Relaxed structures: P63/mmc AgAlO2(10-10) on P4mm BaTiO3(110)

2 cells of AgAlO2(10-10) on 3 of BaTiO3(110), with [1-210] along [1-10]; the film is strained by −0.9% and −2.0% in the plane and +0.9% along its normal. The learned potential PET-MAD placed the film on the substrate, for up to three pairs of terminations. DFT then relaxed up to 6 Å on each side of the interface, with the rest of the substrate held and the rest of the film rigid, and the same atoms of each slab alone.

The interface (32 Ag, 32 Al, 21 Ba, 127 O and 21 Ti atoms), relaxed in r2SCAN+rVV10:
233
Lattice="0 5.6231 0 -12.1137 0 0 0 0 53.76" pbc="T T F"
O -10.14 1.396 6.859
O -6.103 1.396 6.859
O -2.065 1.396 6.859
Ba -8.078 5.618 7.88
Ba -4.04 5.618 7.88
Ba -0.002 5.618 7.88
O -8.149 2.929 8.042
O -4.111 2.929 8.042
O -0.073 2.929 8.042
Ti -10.055 2.592 8.123
Ti -6.017 2.592 8.123
Ti -1.979 2.592 8.123
O -10.158 4.353 9.365
O -6.12 4.353 9.365
O -2.082 4.353 9.365
O -10.129 1.456 9.529
O -6.091 1.456 9.529
O -2.053 1.456 9.529
Ti -10.01 5.542 10.835
Ti -5.972 5.542 10.835
Ti -1.934 5.542 10.835
O -8.167 5.612 10.833
O -4.129 5.612 10.833
O -0.091 5.612 10.833
Ba -12.098 2.79 10.879
Ba -8.06 2.79 10.879
Ba -4.022 2.79 10.879
O -10.139 1.406 12.261
O -6.101 1.406 12.261
O -2.063 1.406 12.261
O -10.139 4.217 12.261
O -6.101 4.217 12.261
O -2.063 4.217 12.261
Ba -12.101 0 13.667
Ba -8.063 0 13.667
Ba -4.025 0 13.667
Ti -10.026 2.812 13.667
O -8.161 2.812 13.667
Ti -5.989 2.812 13.667
O -4.123 2.812 13.667
Ti -1.951 2.812 13.667
O -0.085 2.812 13.667
O -10.139 1.406 15.073
O -6.101 1.406 15.073
O -2.063 1.406 15.073
O -10.139 4.217 15.073
O -6.101 4.217 15.073
O -2.063 4.217 15.073
Ti -10.026 0 16.478
O -8.161 0 16.478
Ti -5.989 0 16.478
O -4.123 0 16.478
Ti -1.951 0 16.478
O -0.085 0 16.478
Ba -12.101 2.812 16.478
Ba -8.063 2.812 16.478
Ba -4.025 2.812 16.478
O -10.139 1.406 17.884
O -6.101 1.406 17.884
O -2.063 1.406 17.884
O -10.139 4.217 17.884
O -6.101 4.217 17.884
O -2.063 4.217 17.884
Ba -12.101 0 19.29
Ba -8.063 0 19.29
Ba -4.025 0 19.29
Ti -10.026 2.812 19.29
O -8.161 2.812 19.29
Ti -5.989 2.812 19.29
O -4.123 2.812 19.29
Ti -1.951 2.812 19.29
O -0.085 2.812 19.29
O -10.153 1.415 20.598
O -6.088 1.463 20.711
O -2.083 1.458 20.717
O -10.143 4.228 20.725
O -2.083 4.244 20.744
O -6.075 4.256 20.729
Ba -8.012 2.824 22.038
Ba -0.021 2.833 22.036
O -8.139 0.034 22.088
O -4.127 0.031 22.128
O -0.153 0.043 22.127
Ba -4.039 2.828 22.132
Ti -9.981 5.609 22.096
Ti -5.966 5.572 22.144
Ti -1.972 5.586 22.133
O -10.115 1.6 23.19
O -6.034 1.41 23.601
O -2.166 1.42 23.601
O -6.106 4.358 23.599
O -10.166 4.488 23.598
O -2.129 4.364 23.658
Ti -10.009 2.703 24.631
O -8.142 2.912 24.692
O -0.092 2.875 24.704
Ti -1.928 2.738 24.84
Ti -6.032 2.726 24.868
O -4.185 3.038 24.904
Ba -8.06 0.017 25.119
Ba -0.036 0.002 25.085
Ba -4.03 0.149 25.201
O -10.148 1.41 25.777
O -2.151 1.924 26.447
O -6.117 1.868 26.46
Ag -10.188 3.393 27.509
O -8.084 3.47 27.532
O -0.175 3.486 27.526
O -8.08 0.532 27.613
O -0.191 0.549 27.589
Ag -10.192 0.521 27.839
Al -1.14 2.012 28.149
Al -7.127 1.995 28.164
Al -7.339 4.791 28.512
Al -0.926 4.808 28.499
Ag -4.132 3.402 29.046
O -6.196 0.566 29.139
Ag -4.133 0.571 29.095
O -2.071 0.581 29.125
O -6.205 3.4 29.106
O -2.058 3.414 29.097
O -8.094 1.994 30.033
O -0.175 2.004 30.028
Ag -10.191 2.01 30.109
O -8.116 4.794 30.139
O -0.153 4.806 30.131
Ag -10.192 4.77 30.165
Al -7.145 0.605 30.869
Al -1.123 0.615 30.864
Al -7.148 3.37 30.875
Al -1.121 3.38 30.869
O -6.201 1.99 31.703
Ag -4.135 1.991 31.657
O -2.068 1.997 31.698
O -6.204 4.798 31.697
Ag -4.135 4.797 31.664
O -2.066 4.806 31.692
O -8.105 0.588 32.549
O -0.166 0.593 32.548
Ag -10.193 0.587 32.581
Ag -10.193 3.386 32.595
O -8.106 3.39 32.553
O -0.166 3.396 32.552
Al -7.164 1.99 33.38
Al -1.107 1.994 33.381
Al -7.164 4.802 33.38
Al -1.107 4.805 33.381
O -6.218 0.586 34.216
Ag -4.136 0.576 34.214
O -2.055 0.588 34.216
O -6.218 3.398 34.216
Ag -4.136 3.388 34.214
O -2.055 3.399 34.216
Ag -10.192 1.983 35.056
O -8.111 1.99 35.052
O -0.159 1.995 35.053
Ag -10.192 4.795 35.056
O -8.111 4.801 35.052
O -0.159 4.807 35.053
Al -7.164 0.584 35.887
Al -1.107 0.588 35.888
Al -7.164 3.396 35.887
Al -1.107 3.399 35.888
O -6.218 1.992 36.723
Ag -4.136 1.982 36.721
O -2.055 1.993 36.723
O -6.218 4.803 36.723
Ag -4.136 4.794 36.721
O -2.055 4.805 36.723
Ag -10.192 0.578 37.563
O -8.111 0.584 37.559
O -0.159 0.59 37.559
Ag -10.192 3.389 37.563
O -8.111 3.396 37.559
O -0.159 3.401 37.559
Al -7.164 1.99 38.393
Al -1.107 1.994 38.394
Al -7.164 4.802 38.393
Al -1.107 4.805 38.394
O -6.218 0.586 39.229
Ag -4.136 0.576 39.227
O -2.055 0.588 39.229
O -6.218 3.398 39.229
Ag -4.136 3.388 39.227
O -2.055 3.399 39.229
Ag -10.192 1.983 40.07
O -8.111 1.99 40.065
O -0.159 1.995 40.066
Ag -10.192 4.795 40.07
O -8.111 4.801 40.065
O -0.159 4.807 40.066
Al -7.164 0.584 40.9
Al -1.107 0.588 40.901
Al -7.164 3.396 40.9
Al -1.107 3.399 40.901
O -6.225 1.99 41.727
O -2.046 1.993 41.727
O -6.225 4.802 41.727
O -2.046 4.804 41.727
Ag -4.135 1.985 41.751
Ag -4.135 4.796 41.751
Ag -10.191 0.579 42.608
O -8.125 0.584 42.573
O -0.145 0.587 42.574
Ag -10.191 3.391 42.608
O -8.125 3.396 42.573
O -0.145 3.399 42.574
Al -7.185 1.99 43.394
Al -1.086 1.993 43.394
Al -7.185 4.801 43.394
Al -1.086 4.805 43.394
O -6.211 0.584 44.171
O -2.059 0.587 44.17
O -6.211 3.396 44.171
O -2.059 3.399 44.17
Ag -4.135 0.577 44.284
Ag -4.135 3.389 44.284
Ag -10.192 1.985 45.164
O -8.093 1.99 45.154
O -0.178 1.992 45.155
Ag -10.192 4.797 45.164
O -8.093 4.802 45.154
O -0.178 4.803 45.155
Al -6.964 0.584 45.863
Al -1.306 0.588 45.864
Al -6.964 3.396 45.863
Al -1.306 3.399 45.864
O -6.233 1.99 46.722
O -2.039 1.992 46.722
O -6.233 4.801 46.722
O -2.039 4.804 46.722
Ag -4.135 1.989 46.912
Ag -4.135 4.8 46.912

The strained slab of P63/mmc AgAlO2(10-10) alone (32 Ag, 32 Al and 64 O atoms), relaxed in r2SCAN+rVV10:
128
Lattice="0 5.6231 0 -12.1137 0 0 0 0 33.6" pbc="T T F"
Ag -10.199 0.582 7.042
Ag -10.199 3.393 7.042
O -8.105 0.581 7.218
O -0.178 0.584 7.219
O -8.105 3.393 7.218
O -0.178 3.396 7.219
Al -7.371 1.987 8.076
Al -0.913 1.99 8.077
Al -7.371 4.799 8.076
Al -0.913 4.801 8.077
O -6.236 0.581 8.778
Ag -4.142 0.581 8.763
O -2.048 0.584 8.779
O -6.236 3.393 8.778
Ag -4.142 3.392 8.763
O -2.048 3.396 8.779
Ag -10.199 1.986 9.657
Ag -10.199 4.797 9.657
O -8.124 1.987 9.759
O -0.161 1.99 9.76
O -8.124 4.799 9.759
O -0.161 4.801 9.76
Al -7.149 0.581 10.542
Al -1.136 0.584 10.543
Al -7.149 3.393 10.542
Al -1.136 3.396 10.543
Ag -4.142 1.985 11.329
Ag -4.142 4.797 11.329
O -6.209 1.987 11.358
O -2.076 1.99 11.358
O -6.209 4.799 11.358
O -2.076 4.802 11.358
Ag -10.199 0.58 12.191
O -8.11 0.581 12.206
O -0.175 0.585 12.207
Ag -10.199 3.391 12.191
O -8.11 3.393 12.206
O -0.175 3.396 12.207
Al -7.171 1.987 13.039
Al -1.114 1.991 13.04
Al -7.171 4.799 13.039
Al -1.114 4.802 13.04
O -6.225 0.583 13.875
Ag -4.143 0.574 13.873
O -2.062 0.585 13.875
O -6.225 3.395 13.875
Ag -4.143 3.385 13.873
O -2.062 3.396 13.875
Ag -10.199 1.981 14.716
O -8.117 1.987 14.711
O -0.166 1.993 14.712
Ag -10.199 4.792 14.716
O -8.117 4.799 14.711
O -0.166 4.804 14.712
Al -7.171 0.582 15.546
Al -1.114 0.585 15.547
Al -7.171 3.393 15.546
Al -1.114 3.397 15.547
O -6.225 1.989 16.382
Ag -4.143 1.979 16.38
O -2.062 1.991 16.382
O -6.225 4.801 16.382
Ag -4.143 4.791 16.38
O -2.062 4.802 16.382
Ag -10.199 0.575 17.222
O -8.117 0.581 17.218
O -0.166 0.587 17.218
Ag -10.199 3.387 17.222
O -8.117 3.393 17.218
O -0.166 3.398 17.218
Al -7.171 1.987 18.053
Al -1.114 1.991 18.053
Al -7.171 4.799 18.053
Al -1.114 4.802 18.053
O -6.225 0.583 18.888
Ag -4.143 0.574 18.887
O -2.062 0.585 18.889
O -6.225 3.395 18.888
Ag -4.143 3.385 18.887
O -2.062 3.396 18.889
Ag -10.199 1.981 19.729
O -8.117 1.987 19.724
O -0.166 1.993 19.725
Ag -10.199 4.792 19.729
O -8.117 4.799 19.724
O -0.166 4.804 19.725
Al -7.171 0.582 20.559
Al -1.114 0.585 20.56
Al -7.171 3.393 20.559
Al -1.114 3.397 20.56
O -6.232 1.987 21.386
Ag -4.142 1.982 21.41
O -2.053 1.99 21.386
O -6.232 4.799 21.386
Ag -4.142 4.794 21.41
O -2.053 4.802 21.386
O -8.132 0.582 22.232
O -0.152 0.585 22.233
O -8.132 3.393 22.232
O -0.152 3.396 22.233
Ag -10.198 0.577 22.267
Ag -10.198 3.388 22.267
Al -7.192 1.987 23.053
Al -1.093 1.99 23.053
Al -7.192 4.799 23.053
Al -1.093 4.802 23.053
O -6.218 0.581 23.83
O -2.066 0.584 23.829
O -6.218 3.393 23.83
O -2.066 3.396 23.829
Ag -4.142 0.574 23.943
Ag -4.142 3.386 23.943
Ag -10.199 1.982 24.823
O -8.1 1.988 24.813
O -0.185 1.989 24.814
Ag -10.199 4.794 24.823
O -8.1 4.799 24.813
O -0.185 4.801 24.814
Al -6.971 0.582 25.523
Al -1.313 0.585 25.523
Al -6.971 3.393 25.523
Al -1.313 3.396 25.523
O -6.24 1.987 26.381
O -2.046 1.99 26.381
O -6.24 4.798 26.381
O -2.046 4.801 26.381
Ag -4.142 1.986 26.571
Ag -4.142 4.798 26.571
